Relaxed structures from a DFT study of interstitial H near the interface of Si3N4 on the polar faces of GaN

They can include metastable forms and reference structures, such as a clean host or a free molecule. Learned potentials proposed many of the starting structures, and made any amorphous part.

A periodic cell (Ga150H43N292Si100, net moment 1 μB), relaxed in HSE06:
585
Lattice="11.0371 11.4701 0 -11.9201 11.4701 0 -0.2932 -0.2245 23.9293" pbc="T T T"
H -4.224 10.299 0.024
H 7.254 10.3 0.021
N -1.759 12.705 0.446
N 9.71 12.689 0.395
N 0.036 6.665 0.492
N -0.411 18.1 0.539
N -2.32 4.399 0.635
N -2.737 15.878 0.683
N 0.756 3.573 0.807
N 3.067 5.813 0.825
N 2.169 8.871 0.838
N -0.939 9.646 0.793
N -7.167 11.086 0.772
N 4.307 11.091 0.775
N -10.198 11.867 0.777
N -4.924 13.436 0.818
N 6.554 13.436 0.816
N -8.073 14.178 0.811
N 3.4 14.185 0.835
N 0.322 15.039 0.834
N -5.79 16.452 0.759
N 5.691 16.453 0.754
N 1.734 20.318 0.838
N -1.377 21.106 0.792
N -3.167 7.358 0.927
N -6.208 8.078 0.9
N 5.271 8.087 0.902
N 1.246 11.908 0.862
N 2.617 17.244 0.884
N -3.613 18.829 0.93
N -4.057 10.402 1.012
N 7.421 10.405 1.009
Ga 0.411 1.625 1.243
Ga 8.303 13.97 1.234
Ga -0.563 4.927 1.302
Ga 1.782 7.04 1.349
Ga -2.246 10.978 1.323
Ga 9.234 10.971 1.32
Ga -3.179 13.972 1.254
Ga 2.617 4.11 1.379
Ga 4.756 6.271 1.413
Ga -1.342 7.851 1.354
Ga 0.842 10.19 1.399
Ga -5.388 11.739 1.449
Ga 6.091 11.742 1.448
Ga -8.541 12.369 1.439
Ga -0.037 13.155 1.362
Ga -6.228 14.644 1.408
Ga 5.253 14.646 1.407
Ga -0.968 16.346 1.414
Ga 4.314 17.731 1.416
Ga 1.342 18.495 1.367
Ga -1.783 19.31 1.353
Ga 0.41 21.645 1.388
Ga -3.63 5.561 1.451
Ga -7.556 9.337 1.494
Ga 3.92 9.344 1.497
Ga 2.938 12.375 1.454
Ga 2.143 15.552 1.466
Ga -4.075 17.033 1.456
Ga -4.474 8.614 1.564
Ga 7.004 8.618 1.564
N 0.342 1.666 3.2
N -0.568 4.904 3.197
N -2.67 2.509 3.262
N 2.595 4.012 3.318
N 1.692 7.087 3.344
N -1.37 7.86 3.317
N -2.26 10.944 3.303
N 9.217 10.939 3.302
N -0.086 13.214 3.34
N -3.123 13.978 3.272
N -0.953 16.304 3.336
N -1.813 19.317 3.315
N -3.603 5.549 3.375
N 4.808 6.315 3.386
N -7.567 9.367 3.414
N 3.91 9.366 3.416
N 0.817 10.125 3.371
N -5.389 11.666 3.403
N 6.094 11.668 3.403
N -8.452 12.421 3.396
N 3.038 12.419 3.406
N -6.273 14.73 3.371
N 5.217 14.733 3.369
N 2.13 15.47 3.409
N -4.048 17.021 3.378
N 4.376 17.788 3.387
N 1.251 18.559 3.354
N 0.378 21.594 3.362
N -4.473 8.613 3.467
N 7.002 8.613 3.468
Ga 0.75 3.513 3.598
Ga -1.369 1.245 3.981
Ga -2.247 4.274 3.969
Ga 3.013 5.793 3.977
Ga -0.053 6.595 4.002
Ga -3.123 7.333 4.016
Ga 2.122 8.858 4.022
Ga -0.948 9.653 3.981
Ga -4.023 10.429 4.01
Ga 7.457 10.428 4.009
Ga -10.245 11.929 3.977
Ga 1.244 11.924 3.986
Ga -1.828 12.711 3.994
Ga -4.91 13.467 3.955
Ga 6.581 13.47 3.952
Ga -8.038 14.212 4.018
Ga 3.465 14.205 4.028
Ga 0.362 14.981 3.998
Ga -2.71 15.74 3.982
Ga -5.822 16.499 4.019
Ga 5.665 16.501 4.019
Ga 2.585 17.276 3.979
Ga -0.493 18.071 4.018
Ga -3.569 18.805 4.018
Ga 1.683 20.331 4.021
Ga -1.388 21.12 3.976
Ga -6.247 8.084 4.059
Ga 5.228 8.082 4.058
Ga -7.139 11.162 4.056
Ga 4.347 11.159 4.058
H 0.782 3.466 5.4
N -2.244 4.281 5.934
N -0.948 9.648 5.941
N -4.909 13.455 5.93
N 6.581 13.459 5.93
N -2.703 15.745 5.934
N 2.584 17.274 5.946
N -1.388 21.116 5.939
N -1.364 1.224 5.96
N -5.359 5.032 5.962
N 3.024 5.791 5.954
N -0.066 6.568 5.961
N -3.131 7.342 5.96
N -6.249 8.096 5.994
N 5.229 8.095 5.992
N -9.344 8.872 5.971
N 2.131 8.866 5.973
N -4.024 10.414 5.962
N 7.457 10.414 5.962
N -7.14 11.164 6.002
N 4.348 11.159 6.002
N -10.238 11.931 5.964
N 1.25 11.926 5.961
N -1.825 12.693 5.958
N -8.02 14.219 5.98
N 3.467 14.212 5.979
N 0.37 14.98 5.954
N -5.804 16.502 5.964
N -0.505 18.051 5.964
N -3.575 18.813 5.96
N 0.835 3.497 6.442
Ga -2.699 2.495 6.589
Ga -3.592 5.551 6.566
Ga -6.692 6.299 6.599
Ga 4.789 6.303 6.602
Ga 1.713 7.075 6.601
Ga -1.372 7.879 6.603
Ga -4.471 8.623 6.579
Ga 7.006 8.624 6.579
Ga -7.581 9.372 6.614
Ga 3.896 9.37 6.614
Ga -10.664 10.143 6.623
Ga 0.813 10.149 6.62
Ga -2.262 10.912 6.612
Ga 9.216 10.908 6.612
Ga -5.36 11.678 6.601
Ga 6.123 11.681 6.6
Ga -8.477 12.44 6.631
Ga 3.009 12.435 6.622
Ga -0.058 13.201 6.622
Ga -3.154 13.962 6.585
Ga -6.239 14.709 6.592
Ga 5.24 14.712 6.591
Ga 2.14 15.492 6.598
Ga -0.938 16.257 6.591
Ga -4.034 17.022 6.566
Ga 1.274 18.552 6.593
Ga -1.815 19.346 6.603
Ga 0.371 1.653 6.748
Ga 2.656 4.041 6.717
Ga -0.535 4.828 6.692
N -2.712 2.496 8.548
N -3.599 5.563 8.506
N -6.69 6.287 8.547
N 1.719 7.084 8.546
N -4.479 8.625 8.524
N 6.999 8.627 8.523
N -3.158 13.967 8.538
N -6.248 14.703 8.548
N 5.229 14.706 8.544
N -0.927 16.26 8.543
N -4.039 17.034 8.503
N 1.277 18.555 8.536
N -0.507 4.813 8.629
N 4.792 6.291 8.551
N -1.367 7.907 8.556
N -7.584 9.355 8.555
N 3.895 9.356 8.554
N -10.657 10.144 8.599
N 0.818 10.147 8.592
N -2.263 10.91 8.573
N 9.214 10.907 8.577
N -5.371 11.663 8.564
N 6.11 11.664 8.563
N -8.475 12.437 8.591
N 3.008 12.435 8.577
N -0.05 13.198 8.595
N 2.139 15.487 8.556
N -1.81 19.373 8.553
N 0.386 1.69 8.696
N 2.617 4.027 8.653
Ga -3.142 7.352 9.127
Ga -6.242 8.08 9.142
Ga 5.238 8.083 9.145
Ga -2.713 15.77 9.129
Ga -0.494 18.069 9.14
Ga -3.584 18.823 9.123
Ga -1.407 1.216 9.237
Ga -2.289 4.3 9.166
Ga -5.352 5.017 9.16
Ga 3.026 5.817 9.24
Ga -0.052 6.618 9.176
Ga -9.342 8.852 9.225
Ga 2.136 8.86 9.224
Ga -4.033 10.395 9.19
Ga 7.444 10.395 9.193
Ga -7.157 11.138 9.182
Ga 4.322 11.14 9.177
Ga -1.831 12.698 9.194
Ga -4.921 13.447 9.191
Ga 6.554 13.449 9.19
Ga 3.459 14.219 9.214
Ga 0.395 14.984 9.239
Ga -5.79 16.485 9.161
Ga 2.573 17.267 9.199
Ga 0.839 3.513 9.263
Ga -0.932 9.682 9.286
Ga -10.2 11.892 9.33
Ga 1.268 11.912 9.28
Ga -8.001 14.209 9.26
Ga -1.372 21.147 9.289
N -3.133 7.373 11.042
N -3.575 18.845 11.038
N -2.289 4.335 11.083
N -5.337 4.981 11.111
N -0.057 6.642 11.088
N -6.23 8.041 11.079
N 5.249 8.043 11.082
N -7.195 11.086 11.121
N 4.282 11.088 11.114
N -1.854 12.712 11.134
N -2.719 15.808 11.053
N -5.775 16.45 11.113
N 2.565 17.27 11.145
N -0.5 18.102 11.06
N -1.425 1.237 11.169
N 3.011 5.812 11.177
N -9.331 8.828 11.183
N 2.147 8.833 11.183
N -4.045 10.39 11.16
N 7.43 10.391 11.165
N -4.922 13.429 11.159
N 6.549 13.429 11.159
N -8.012 14.216 11.208
N 3.455 14.225 11.17
N 0.389 14.998 11.235
N 0.831 3.527 11.263
N -0.924 9.743 11.321
N -10.191 11.889 11.304
N 1.278 11.896 11.26
N -1.365 21.21 11.325
Ga -2.713 2.559 11.721
Ga -0.519 4.867 11.665
Ga -3.612 5.622 11.73
Ga -6.681 6.246 11.709
Ga 4.807 6.249 11.72
Ga -1.39 7.9 11.745
Ga -4.479 8.582 11.708
Ga 7 8.582 11.709
Ga -5.438 11.623 11.719
Ga 6.035 11.624 11.72
Ga -3.142 14.032 11.699
Ga -0.957 16.335 11.653
Ga -4.044 17.09 11.716
Ga -1.828 19.362 11.734
Ga 1.677 7.058 11.837
Ga -7.545 9.274 11.752
Ga 3.933 9.278 11.751
Ga -0.086 13.181 11.844
Ga -6.241 14.686 11.793
Ga 5.223 14.684 11.776
Ga 1.234 18.517 11.818
Ga 0.353 1.71 11.865
Ga 2.609 4.053 11.936
Ga -2.349 11.001 11.866
Ga 9.126 10.992 11.883
Ga -8.416 12.424 11.889
Ga 3.05 12.43 11.859
Ga 2.164 15.52 11.922
Ga -10.548 10.094 12.023
Ga 0.93 10.106 12.008
H 0.202 1.512 13.408
H 3.304 12.581 13.444
H -0.228 12.989 13.387
H -8.13 12.583 13.476
N -2.541 2.948 13.568
N -0.686 5.197 13.598
N -3.397 5.77 13.644
N -6.463 6.086 13.604
N 5.025 6.088 13.612
N -1.488 7.815 13.638
N -4.499 8.269 13.597
N 6.982 8.27 13.598
N -5.809 11.47 13.551
N 5.666 11.478 13.554
N -2.972 14.417 13.551
N -1.122 16.663 13.587
N -3.833 17.238 13.631
N -1.926 19.279 13.631
N -7.422 8.666 13.744
N 4.057 8.669 13.746
N 0.955 18.594 13.741
N 2.955 4.275 13.81
N 1.395 7.131 13.754
N 2.506 15.741 13.8
N -2.893 11.466 13.939
N -6.337 14.596 13.881
N 5.133 14.592 13.874
H -0.018 4.535 14.019
N -9.91 9.805 13.965
N 1.567 9.814 13.961
N 8.582 11.462 13.95
H -0.457 16 14.01
Si -2.326 4.57 14.09
H -7.214 9.598 14.129
H 4.265 9.603 14.129
H -5.37 14.846 14.111
H 6.103 14.845 14.093
Si -2.763 16.037 14.079
Si -3.082 7.41 14.157
Si -5.985 7.595 14.196
Si 5.495 7.599 14.199
Si -3.521 18.878 14.152
Si -0.225 6.834 14.27
Si -0.663 18.299 14.265
Si -7.363 16.108 14.367
Si 4.109 16.106 14.361
H 0.457 2.652 14.463
Si 2.381 8.337 14.488
H -2.154 10.972 14.488
H 9.32 10.968 14.501
H 0.011 14.121 14.464
Si 1.941 19.797 14.484
Si -4.516 11.177 14.624
Si 6.958 11.176 14.627
Si -6.322 12.795 14.578
Si 5.163 12.801 14.587
Si -3.082 13.183 14.714
Si 8.396 13.181 14.726
N 0.559 3.393 15.16
N 0.112 14.864 15.157
Si 2.18 3.906 15.277
Si -10.576 10.59 15.258
Si 0.897 10.596 15.255
N -4.661 12.839 15.284
N 6.816 12.838 15.294
Si 1.734 15.375 15.271
N -10.391 12.267 15.509
N 1.081 12.272 15.509
N -0.804 10.645 15.679
N -2.713 15.79 15.744
N -1.241 22.112 15.677
N -2.271 4.32 15.755
N 2.924 14.206 15.846
N -1.371 1.831 15.912
N -5.786 7.639 15.906
N 5.691 7.641 15.908
N -3.013 7.853 15.86
N -4.891 10.168 15.926
N 6.586 10.167 15.928
N -7.26 11.927 15.904
N 4.215 11.93 15.904
N -1.818 13.303 15.909
N -8.55 14.205 15.851
N -3.454 19.32 15.858
N -0.393 6.782 16.016
N -0.835 18.249 16.014
N -7.215 16.295 16.096
N 4.256 16.295 16.091
Si -0.859 3.455 16.173
N -8.674 8.034 16.172
N 2.804 8.04 16.175
Si -1.305 14.926 16.172
Si -0.091 0.799 16.28
Si -0.539 12.272 16.283
Si -8.892 12.642 16.281
Si 2.58 12.645 16.28
H -2.42 5.108 16.369
N 1.95 5.249 16.407
Si -4.444 8.583 16.438
Si 7.035 8.581 16.438
H -2.875 16.576 16.358
N 1.504 16.719 16.403
Si -1.674 7.58 16.898
Si -7.102 7.921 16.9
Si 4.376 7.925 16.903
N -10.188 10.02 16.897
N 1.289 10.027 16.894
Si -6.205 10.859 16.917
Si 5.271 10.862 16.918
Si -2.117 19.046 16.898
Si -7.385 14.803 16.986
Si 4.086 14.804 16.984
H -5.51 13.509 17.059
H 5.964 13.513 17.062
Si 3.446 5.387 17.207
Si 0.491 5.747 17.153
Si 2.998 16.858 17.204
Si 0.048 17.215 17.154
Si -0.362 10.195 17.298
Si -0.803 21.662 17.297
N -7.232 9.57 17.522
N 4.246 9.574 17.524
N -0.407 4.21 17.612
Si -8.966 9.156 17.598
Si 2.513 9.164 17.596
N -0.853 15.679 17.613
N -6.233 13.813 17.716
N 5.239 13.816 17.716
H -4.668 6.051 17.835
H -5.111 17.517 17.845
N -1.175 8.912 17.935
N -9.325 12.818 17.925
N 2.146 12.822 17.925
N -1.617 20.377 17.934
N -0.139 0.309 18
N -0.585 11.781 18.004
N -2.078 6.429 18.088
N 4.064 6.694 18.101
N -2.521 17.897 18.09
N 3.617 18.163 18.1
N 3.502 3.997 18.205
N -4.396 8.764 18.151
N 7.083 8.762 18.151
N -5.072 11.583 18.171
N 6.401 11.585 18.172
N 3.051 15.467 18.203
H -9.87 12.078 18.337
H 1.599 12.082 18.335
N 0.602 6.746 18.581
N 0.16 18.212 18.586
H -3.179 13.61 18.678
H 8.295 13.611 18.669
Si -3.55 5.991 18.791
Si -3.991 17.458 18.799
Si -4.11 10.355 18.875
Si 7.365 10.355 18.874
Si -9.244 14.192 18.936
Si 2.229 14.194 18.939
Si -1.419 3.888 19.044
N -1.83 2.205 19.109
Si -6.014 12.739 19.147
Si 5.456 12.741 19.148
N -2.269 13.675 19.121
Si -1.858 15.357 19.051
N -3.127 4.423 19.328
N -9.369 8.839 19.331
N 2.112 8.846 19.327
N -3.563 15.893 19.34
Si -1.115 0.681 19.408
Si -0.911 6.513 19.372
Si -1.554 12.152 19.42
Si -1.354 17.979 19.375
N -2.501 10.67 19.496
N 8.976 10.668 19.487
Si -1.372 9.296 19.634
Si -1.813 20.763 19.633
Si -4.978 8.12 19.713
Si 6.5 8.119 19.715
Si 4.277 6.272 19.82
Si 3.831 17.743 19.819
Si 1.606 7.263 19.923
N -6.94 11.395 19.944
Si 1.16 18.73 19.935
N 1.301 3.026 19.955
N 4.535 11.398 19.951
N 0.858 14.497 19.968
N -0.548 4.976 20.067
N -8.105 13.756 20.121
N 3.371 13.756 20.12
N -0.99 16.445 20.076
N -3.984 6.854 20.242
N -6.491 16.369 20.172
N 4.978 16.368 20.167
N -4.423 18.326 20.249
N 2.564 5.856 20.258
N -1.588 7.774 20.312
N -6.585 7.92 20.264
N 4.894 7.919 20.268
N -4.838 9.748 20.313
N 6.636 9.748 20.31
N 2.12 17.326 20.269
N -2.026 19.241 20.316
Si -4.38 4.045 20.418
N -5.521 13.945 20.358
N 5.952 13.946 20.356
Si -4.808 15.51 20.436
N -9.779 11.782 20.495
N 1.697 11.786 20.503
Si 1.128 4.655 20.595
N -0.026 9.888 20.582
Si -9.76 10.056 20.571
Si 1.719 10.06 20.57
Si 0.684 16.124 20.612
N -0.468 21.354 20.581
Si -7.022 14.829 20.748
Si -6.695 9.734 20.795
Si 4.78 9.735 20.797
Si -8.145 12.191 20.79
Si 3.33 12.196 20.799
Si 4.451 14.828 20.753
Si 1.132 1.595 21.038
N -0.488 0.929 21.12
H -0.383 10.7 21.099
N -0.929 12.402 21.138
Si 0.69 13.068 21.053
H -0.824 22.168 21.095
Si -2.792 7.368 21.461
N 0.697 7.363 21.521
H 0.156 8.226 21.476
Si -3.23 18.842 21.468
N 0.252 18.828 21.546
H -0.293 19.688 21.495
N -8.337 9.881 21.662
N 3.139 9.885 21.665
Si -4.217 10.085 21.912
Si 7.258 10.089 21.906
N 7.915 11.751 22.113
N -4.128 4.302 22.15
N -3.548 11.742 22.155
N -4.556 15.766 22.173
N 0.772 4.831 22.302
N -1.938 6.018 22.338
N -3.283 8.733 22.319
N 8.199 8.743 22.317
N 0.331 16.296 22.321
N -5.948 10.14 22.394
N 5.529 10.143 22.395
H 7.109 12.301 22.422
N -7.4 15.098 22.405
N 4.073 15.099 22.41
N -2.377 17.495 22.361
Si -1.684 1.253 22.471
N 1.675 2.3 22.52
N -1.362 3.029 22.491
H -4.351 12.283 22.491
N -7.84 12.397 22.462
N 3.632 12.404 22.473
Si -2.112 12.723 22.506
N 1.234 13.769 22.537
N -1.798 14.499 22.525
H -5.998 6.114 22.556
H 5.491 6.112 22.559
Si -0.169 6.242 22.61
Si -0.611 17.701 22.642
Si -2.522 4.39 22.799
Si -2.95 15.863 22.837
Si -6.133 16.185 22.936
Si 5.34 16.188 22.932
Si 0.374 3.352 23.012
Si -7.425 10.819 22.951
Si 4.054 10.825 22.953
Si -8.486 13.864 23.023
Si 2.985 13.872 23.043
Si -0.063 14.819 23.042
H 1.932 8.653 23.748
H -1.297 9.404 23.704
H 1.495 20.098 23.747
H -1.74 20.867 23.703
H -3.51 7.296 23.848
H -6.46 7.908 23.812
H 5.016 7.916 23.814
H -3.956 18.763 23.85
